Relaxed crystal structures

ScTi3 (P63/mmc), relaxed in r2SCAN:
{"group": "P6_3/mmc", "cell": {"a": 6.078, "c": 4.724}, "sites": [["Ti", "6h", 0.8392, 0.6784, 0.25], ["Sc", "2c", "1/3", "2/3", 0.25]]}

Ti4ZnO2 (Cmcm), relaxed in r2SCAN:
{"group": "Cmcm", "cell": {"a": 3.192, "b": 10.284, "c": 10.463}, "sites": [["Ti", "4a", 0, 0, 0], ["Ti", "4c", 0, 0.4184, 0.25], ["Ti", "8f", 0, 0.2552, 0.6037], ["Zn", "4c", 0, 0.1117, 0.25], ["O", "8f", 0, 0.3718, 0.0604]]}

ScTi3N4 (R-3m), relaxed in PBEsol:
{"group": "R-3m", "cell": {"a": 3.012, "c": 29.546}, "sites": [["Sc", "3a", 0, 0, 0], ["Ti", "3b", 0, 0, 0.5], ["Ti", "6c", 0, 0, 0.2478], ["N", "6c", 0, 0, 0.3783], ["N", "6c", 0, 0, 0.126]]}
